Relaxed structures from a DFT study of SiMe3(NEt2) adsorbed on amorphous HfO2 with 6.7 OH per nm²

They can include metastable forms and reference structures, such as a clean host or a free molecule. Learned potentials proposed many of the starting structures, and made any amorphous part.

A slab (C7H33Hf28NO63Si), relaxed in r2SCAN+rVV10 with the first 49 atoms held:
133
Lattice="11.0452 0 0 -0.3012 10.8186 0 0 0 34" pbc="T T F"
H 3.936 6.808 5
O 4.146 7.473 5.655
H 0.503 1.544 6.021
H 2.618 3.776 6.006
O 1.034 0.885 6.479
O 1.971 3.436 6.627
H 6.892 8.544 6.691
O 1.544 9.102 6.869
O 9.528 8.735 7.066
Hf 3.057 7.979 7.209
H 4.377 10.627 7.22
O 2.018 6.307 7.3
O 4.565 9.685 7.311
O 6.901 8.257 7.61
Hf -0.088 9.996 7.559
O 10.165 4.413 7.75
Hf 2.333 1.742 7.914
O 4.261 1.958 7.916
Hf 1.026 4.792 7.981
H 6.879 6.044 7.958
O 9.872 0.572 8.287
O 6.962 5.309 8.578
O 7.571 2.533 8.751
Hf 8.725 8.243 8.782
O 1.72 0.124 8.932
Hf 5.617 9.168 9.042
O 1.548 3.061 9.13
Hf 8.717 4.309 9.109
O 3.958 7.954 9.117
Hf 5.618 2.347 9.356
O 9.403 6.454 9.389
O 10.53 9.066 9.431
O 5.564 0.263 9.567
Hf 8.797 1.012 9.78
O 7.66 9.826 9.836
O 0.983 5.385 9.872
O 5.046 4.194 9.951
O 6.887 7.56 9.973
O 9.74 2.813 10.215
Hf 6.206 5.764 10.69
O 1.466 8.172 10.661
Hf 0.733 10.249 10.7
Hf -0.152 6.857 10.828
Hf 0.517 3.438 10.92
O 7.726 4.499 10.956
O 4.279 2.079 11.061
O 6.846 1.814 11.203
Hf 3.387 7.977 11.179
O 5.192 9.052 11.168
O 9.971 0.159 11.252
O 0.986 1.481 11.341
O 4.175 6.114 11.331
Hf 5.157 0.3 11.638
O 10.296 5.037 11.596
O 2.799 10.177 11.551
Hf 7.386 8.699 11.745
Hf 4.027 4.001 11.771
O 9.41 8.092 11.791
O 2.086 3.878 12.16
O 6.744 6.886 12.47
O 6.693 10.458 12.493
Hf 7.485 3.13 12.601
O 5.776 4.25 12.609
O 0.457 9.905 12.729
O 0.394 6.867 12.92
Hf 10.792 1.062 12.985
O 8.86 1.718 13.222
O -0.073 3.155 13.234
O 3.019 8.11 13.244
O 4.434 0.154 13.531
Hf 10.224 5.153 13.582
Hf 10.164 8.597 13.75
O 8.284 4.694 13.813
O 7.948 8.768 13.836
Hf 2.255 10.09 13.76
H 5.798 4.887 13.913
O 3.197 5.196 14.017
Hf 7.921 0.138 14.143
O 1.569 1.226 14.075
O 6.567 1.87 14.083
Hf 1.861 3.329 14.159
O 3.895 2.853 14.274
Hf 7.421 6.711 14.383
Hf 1.933 6.802 14.376
O 9.636 10.52 14.387
O 9.464 6.843 14.621
O 0.739 5.044 14.836
O 5.876 5.335 14.833
O 0.995 8.621 14.862
Hf 4.932 1.345 15.087
O 3.116 10.701 15.715
O 6.231 10.685 15.694
H 8.133 2.258 15.823
Hf 4.2 4.666 15.801
O 6.611 7.691 15.936
H 6.124 9.744 15.942
H 9.858 2.543 16.038
O 2.366 3.574 16.25
O 2.96 6.459 16.166
C 8.96 2.162 16.534
H 6.046 7.178 16.533
H 2.503 10.767 16.453
O 5.138 2.846 16.568
H 1.705 4.165 16.63
H 7.521 5.001 16.701
H 9.143 1.114 16.781
H 9.253 5.314 16.903
H 3.168 6.914 16.985
H 5.803 2.866 17.302
C 8.347 4.979 17.418
O 4.889 5.54 17.496
H 7.249 0.732 17.981
Si 8.575 3.229 18.016
H 5.539 5.09 18.038
H 8.138 5.712 18.199
H 4.789 1.133 18.407
N 7.043 2.674 18.701
H 10.947 3.31 18.685
C 6.904 1.216 18.896
C 5.477 0.761 19.169
C 10.008 3.136 19.219
H 5.139 10.489 19.157
H 6.719 4.523 19.609
H 7.555 0.862 19.709
H 10.082 2.154 19.692
H 5.388 3.396 19.781
C 6.482 3.472 19.804
H 9.939 3.887 20.009
H 5.11 1.095 20.14
C 6.981 3.116 21.202
H 8.067 3.195 21.27
H 6.7 2.102 21.487
H 6.543 3.797 21.933

A slab (C7H33Hf28NO63Si), relaxed in r2SCAN+rVV10 with the first 49 atoms held:
133
Lattice="11.0452 0 0 -0.3012 10.8186 0 0 0 34" pbc="T T F"
H 3.936 6.808 5
O 4.146 7.473 5.655
H 0.503 1.544 6.021
H 2.618 3.776 6.006
O 1.034 0.885 6.479
O 1.971 3.436 6.627
H 6.892 8.544 6.691
O 1.544 9.102 6.869
O 9.528 8.735 7.066
Hf 3.057 7.979 7.209
H 4.377 10.627 7.22
O 2.018 6.307 7.3
O 4.565 9.685 7.311
O 6.901 8.257 7.61
Hf -0.088 9.996 7.559
O 10.165 4.413 7.75
Hf 2.333 1.742 7.914
O 4.261 1.958 7.916
Hf 1.026 4.792 7.981
H 6.879 6.044 7.958
O 9.872 0.572 8.287
O 6.962 5.309 8.578
O 7.571 2.533 8.751
Hf 8.725 8.243 8.782
O 1.72 0.124 8.932
Hf 5.617 9.168 9.042
O 1.548 3.061 9.13
Hf 8.717 4.309 9.109
O 3.958 7.954 9.117
Hf 5.618 2.347 9.356
O 9.403 6.454 9.389
O 10.53 9.066 9.431
O 5.564 0.263 9.567
Hf 8.797 1.012 9.78
O 7.66 9.826 9.836
O 0.983 5.385 9.872
O 5.046 4.194 9.951
O 6.887 7.56 9.973
O 9.74 2.813 10.215
Hf 6.206 5.764 10.69
O 1.466 8.172 10.661
Hf 0.733 10.249 10.7
Hf -0.152 6.857 10.828
Hf 0.517 3.438 10.92
O 7.726 4.499 10.956
O 4.279 2.079 11.061
O 6.846 1.814 11.203
Hf 3.387 7.977 11.179
O 5.192 9.052 11.168
O 9.97 0.158 11.252
O 0.984 1.479 11.34
O 4.172 6.113 11.327
Hf 5.155 0.301 11.639
O 10.297 5.036 11.597
O 2.801 10.177 11.552
Hf 7.382 8.698 11.747
Hf 4.022 4.006 11.762
O 9.407 8.09 11.791
O 2.087 3.862 12.163
O 6.737 6.884 12.467
O 6.689 10.457 12.497
Hf 7.482 3.126 12.604
O 5.769 4.24 12.605
O 0.458 9.902 12.727
O 0.393 6.867 12.918
Hf 10.792 1.061 12.984
O 8.859 1.715 13.225
O -0.074 3.152 13.237
O 3.021 8.11 13.243
O 4.429 0.168 13.535
Hf 10.226 5.149 13.583
Hf 10.163 8.59 13.747
O 8.284 4.691 13.814
O 7.943 8.761 13.839
Hf 2.253 10.091 13.761
H 5.793 4.885 13.905
O 3.198 5.192 14.006
Hf 7.92 0.137 14.147
O 1.569 1.224 14.075
O 6.563 1.866 14.088
Hf 1.861 3.328 14.168
O 3.894 2.852 14.322
Hf 7.422 6.702 14.381
Hf 1.935 6.8 14.373
O 9.636 10.511 14.38
O 9.464 6.836 14.624
O 0.745 5.045 14.828
O 5.875 5.331 14.824
O 0.993 8.617 14.861
Hf 4.937 1.333 15.103
O 3.119 10.688 15.716
O 6.229 10.681 15.694
Hf 4.2 4.667 15.794
H 8.078 2.266 15.909
O 6.654 7.641 15.975
H 6.13 9.751 15.975
H 9.758 2.709 16.186
O 2.968 6.462 16.157
O 2.365 3.582 16.257
H 9.304 1.024 16.363
C 8.955 2.05 16.528
H 6.064 7.126 16.547
H 2.517 10.737 16.463
O 5.158 2.845 16.594
H 1.709 4.161 16.662
H 8.062 4.626 16.655
H 3.178 6.914 16.978
H 9.919 6.213 17.153
H 5.825 2.98 17.282
H 10.401 4.561 17.524
O 4.911 5.535 17.474
C 8.263 4.934 17.688
C 9.723 5.367 17.814
H 7.622 5.802 17.869
H 5.559 5.08 18.017
Si 8.571 2.253 18.343
H 6.415 0.994 18.363
N 7.837 3.832 18.569
H 7.479 10.77 18.733
H 9.97 5.668 18.834
C 7.36 0.946 18.907
H 10.934 2.732 19.005
H 10.546 1.022 19.176
C 10.156 2.033 19.32
H 6.486 6.005 19.756
H 7.139 1.026 19.974
C 7.717 4.218 19.984
H 5.573 4.521 20.069
H 8.621 4.746 20.321
C 6.492 5.061 20.304
H 10.001 2.172 20.393
H 7.668 3.302 20.581
H 6.475 5.305 21.369

A slab (C7H33Hf28NO63Si), relaxed in r2SCAN+rVV10 with the first 49 atoms held:
133
Lattice="11.0452 0 0 -0.3012 10.8186 0 0 0 34" pbc="T T F"
H 3.936 6.808 5
O 4.146 7.473 5.655
H 0.503 1.544 6.021
H 2.618 3.776 6.006
O 1.034 0.885 6.479
O 1.971 3.436 6.627
H 6.892 8.544 6.691
O 1.544 9.102 6.869
O 9.528 8.735 7.066
Hf 3.057 7.979 7.209
H 4.377 10.627 7.22
O 2.018 6.307 7.3
O 4.565 9.685 7.311
O 6.901 8.257 7.61
Hf -0.088 9.996 7.559
O 10.165 4.413 7.75
Hf 2.333 1.742 7.914
O 4.261 1.958 7.916
Hf 1.026 4.792 7.981
H 6.879 6.044 7.958
O 9.872 0.572 8.287
O 6.962 5.309 8.578
O 7.571 2.533 8.751
Hf 8.725 8.243 8.782
O 1.72 0.124 8.932
Hf 5.617 9.168 9.042
O 1.548 3.061 9.13
Hf 8.717 4.309 9.109
O 3.958 7.954 9.117
Hf 5.618 2.347 9.356
O 9.403 6.454 9.389
O 10.53 9.066 9.431
O 5.564 0.263 9.567
Hf 8.797 1.012 9.78
O 7.66 9.826 9.836
O 0.983 5.385 9.872
O 5.046 4.194 9.951
O 6.887 7.56 9.973
O 9.74 2.813 10.215
Hf 6.206 5.764 10.69
O 1.466 8.172 10.661
Hf 0.733 10.249 10.7
Hf -0.152 6.857 10.828
Hf 0.517 3.438 10.92
O 7.726 4.499 10.956
O 4.279 2.079 11.061
O 6.846 1.814 11.203
Hf 3.387 7.977 11.179
O 5.192 9.052 11.168
O 9.959 0.173 11.264
O 0.991 1.485 11.345
O 4.18 6.12 11.344
O 2.787 10.184 11.549
Hf 5.16 0.299 11.628
O 10.287 5.044 11.592
Hf 7.382 8.695 11.749
Hf 4.044 3.97 11.814
O 9.404 8.1 11.795
O 2.082 3.966 12.146
O 6.744 6.89 12.476
O 6.698 10.465 12.488
Hf 7.491 3.143 12.592
O 5.811 4.292 12.608
O 0.441 9.909 12.731
O 0.384 6.885 12.916
Hf 10.781 1.064 12.988
O -0.065 3.158 13.194
O 3.008 8.12 13.241
O 8.858 1.736 13.285
O 4.452 0.104 13.522
Hf 10.236 5.157 13.573
O 8.296 4.694 13.826
Hf 10.148 8.605 13.754
O 7.938 8.767 13.849
Hf 2.248 10.084 13.754
O 3.889 2.832 13.978
H 5.806 4.862 13.958
Hf 7.896 0.141 14.148
O 1.555 1.231 14.075
O 6.547 1.893 14.065
Hf 1.869 3.328 14.114
O 3.234 5.249 14.073
Hf 7.434 6.69 14.388
Hf 1.916 6.818 14.368
O 9.617 10.53 14.406
O 9.473 6.838 14.622
O 0.778 5.046 14.787
O 5.892 5.303 14.879
O 0.987 8.635 14.866
Hf 4.869 1.408 14.995
O 3.124 10.719 15.689
O 6.211 10.794 15.708
H 10.434 2.639 15.843
Hf 4.168 4.792 15.851
O 6.715 7.602 16.01
H 6.074 9.891 16.041
H 8.021 2.838 16.104
O 2.503 3.458 16.16
O 2.908 6.534 16.198
H 9.96 4.271 16.279
H 2.536 10.757 16.448
O 5.126 2.925 16.503
H 6.133 7.116 16.613
H 10.846 0.58 16.744
C 10.04 3.254 16.666
H 1.427 1.237 16.798
H 6.033 3.031 16.808
H 1.75 3.591 16.779
C 8.641 2.746 17.003
H 0.018 6.321 17.011
H 3.063 7.023 17.009
H 8.638 1.7 17.319
C 0.603 0.884 17.419
O 4.872 5.665 17.535
H 9.433 6.172 17.661
N -0.029 3.283 17.756
H 8.191 3.341 17.805
C 10.492 6.183 17.931
H 0.614 10.811 17.968
H 5.461 5.199 18.133
C 0.185 1.974 18.395
H 10.653 7.064 18.559
H 2.44 5.123 18.688
H 10.334 1.649 18.944
Si -0.009 4.66 18.854
H 0.972 2.103 19.144
C 1.737 4.872 19.486
H 2.113 3.977 19.987
H 8.87 4.255 20.035
H 1.769 5.685 20.217
C 9.915 4.372 20.331
H 10.202 3.48 20.892
H 9.966 5.22 21.02

A slab (C7H33Hf28NO63Si), relaxed in r2SCAN+rVV10 with the first 49 atoms held:
133
Lattice="11.0452 0 0 -0.3012 10.8186 0 0 0 34" pbc="T T F"
H 3.936 6.808 5
O 4.146 7.473 5.655
H 0.503 1.544 6.021
H 2.618 3.776 6.006
O 1.034 0.885 6.479
O 1.971 3.436 6.627
H 6.892 8.544 6.691
O 1.544 9.102 6.869
O 9.528 8.735 7.066
Hf 3.057 7.979 7.209
H 4.377 10.627 7.22
O 2.018 6.307 7.3
O 4.565 9.685 7.311
O 6.901 8.257 7.61
Hf -0.088 9.996 7.559
O 10.165 4.413 7.75
Hf 2.333 1.742 7.914
O 4.261 1.958 7.916
Hf 1.026 4.792 7.981
H 6.879 6.044 7.958
O 9.872 0.572 8.287
O 6.962 5.309 8.578
O 7.571 2.533 8.751
Hf 8.725 8.243 8.782
O 1.72 0.124 8.932
Hf 5.617 9.168 9.042
O 1.548 3.061 9.13
Hf 8.717 4.309 9.109
O 3.958 7.954 9.117
Hf 5.618 2.347 9.356
O 9.403 6.454 9.389
O 10.53 9.066 9.431
O 5.564 0.263 9.567
Hf 8.797 1.012 9.78
O 7.66 9.826 9.836
O 0.983 5.385 9.872
O 5.046 4.194 9.951
O 6.887 7.56 9.973
O 9.74 2.813 10.215
Hf 6.206 5.764 10.69
O 1.466 8.172 10.661
Hf 0.733 10.249 10.7
Hf -0.152 6.857 10.828
Hf 0.517 3.438 10.92
O 7.726 4.499 10.956
O 4.279 2.079 11.061
O 6.846 1.814 11.203
Hf 3.387 7.977 11.179
O 5.192 9.052 11.168
O 9.955 0.163 11.265
O 0.979 1.478 11.341
O 4.174 6.113 11.331
O 2.795 10.176 11.546
Hf 5.154 0.3 11.636
O 10.299 5.038 11.598
Hf 7.389 8.697 11.739
Hf 4.025 4.002 11.771
O 9.413 8.091 11.791
O 2.087 3.869 12.16
O 6.743 6.886 12.466
O 6.696 10.459 12.476
Hf 7.484 3.128 12.607
O 5.775 4.245 12.61
O 0.453 9.906 12.73
O 0.397 6.866 12.922
Hf 10.79 1.064 12.992
O -0.071 3.156 13.235
O 3.019 8.109 13.243
O 8.864 1.73 13.262
O 4.428 0.152 13.525
Hf 10.229 5.154 13.584
O 8.285 4.7 13.799
Hf 10.166 8.597 13.754
O 7.947 8.767 13.829
Hf 2.252 10.088 13.761
H 5.793 4.895 13.899
O 3.198 5.188 14.012
Hf 7.91 0.128 14.132
O 1.565 1.224 14.079
O 6.567 1.858 14.084
Hf 1.861 3.33 14.163
O 3.893 2.846 14.278
Hf 7.423 6.711 14.376
Hf 1.94 6.798 14.379
O 9.63 10.521 14.402
O 9.464 6.844 14.621
O 0.746 5.043 14.838
O 5.873 5.342 14.82
O 0.996 8.619 14.863
Hf 4.932 1.337 15.087
O 6.209 10.642 15.653
O 3.113 10.698 15.714
Hf 4.215 4.656 15.797
O 6.617 7.694 15.933
H 6.115 9.7 15.906
H 8.421 2.588 16.181
O 2.99 6.459 16.157
O 2.391 3.558 16.252
H 7.576 4.961 16.541
H 6.066 7.18 16.543
H 2.499 10.766 16.451
O 5.19 2.839 16.558
H 9.316 4.657 16.65
H 10.453 1.301 16.743
H 1.732 4.119 16.676
H 8.015 1.096 17.014
H 3.188 6.905 16.984
H 6.005 2.915 17.113
C 8.484 2.073 17.15
C 8.443 5.002 17.206
C 9.95 1.879 17.523
O 4.904 5.505 17.502
H 8.624 6.04 17.49
H 10.478 2.83 17.624
N 7.655 2.81 18.121
H 5.473 5.009 18.094
H 5.766 0.23 18.195
C 8.181 4.15 18.436
H 10.055 1.335 18.465
H 7.037 10.435 18.695
C 6.493 0.232 19.01
H 9.104 4.084 19.031
H 7.449 4.653 19.075
H 4.721 2.968 19.259
Si 6.98 1.959 19.512
H 5.728 10.555 19.867
C 5.458 2.898 20.062
H 5.678 3.909 20.413
H 9.073 1.297 20.706
C 8.184 1.883 20.946
H 4.989 2.371 20.897
H 8.514 2.878 21.253
H 7.708 1.418 21.814

The free adsorbate (C7H19NSi), relaxed in r2SCAN+rVV10:
28
C7H19NSi
Si 0.897 0.458 -0.795
C 2.45 0.439 0.261
H 2.649 -0.562 0.653
H 2.359 1.115 1.115
H 3.328 0.75 -0.312
C 1.193 -0.627 -2.29
H 1.552 -1.624 -2.027
H 0.287 -0.74 -2.89
H 1.957 -0.17 -2.924
C 0.597 2.217 -1.357
H -0.339 2.305 -1.913
H 1.408 2.53 -2.018
H 0.567 2.929 -0.53
C -2.219 -1.928 0.114
C -0.745 -1.546 0.196
N -0.506 -0.116 0.045
C -1.158 0.728 1.04
C -0.771 0.432 2.489
H -2.327 -3.013 0.133
H -2.791 -1.528 0.953
H -2.662 -1.55 -0.809
H -0.328 -1.933 1.139
H -0.209 -2.061 -0.604
H -0.914 1.767 0.809
H -2.247 0.65 0.939
H -1.088 -0.566 2.796
H 0.311 0.497 2.626
H -1.246 1.149 3.162
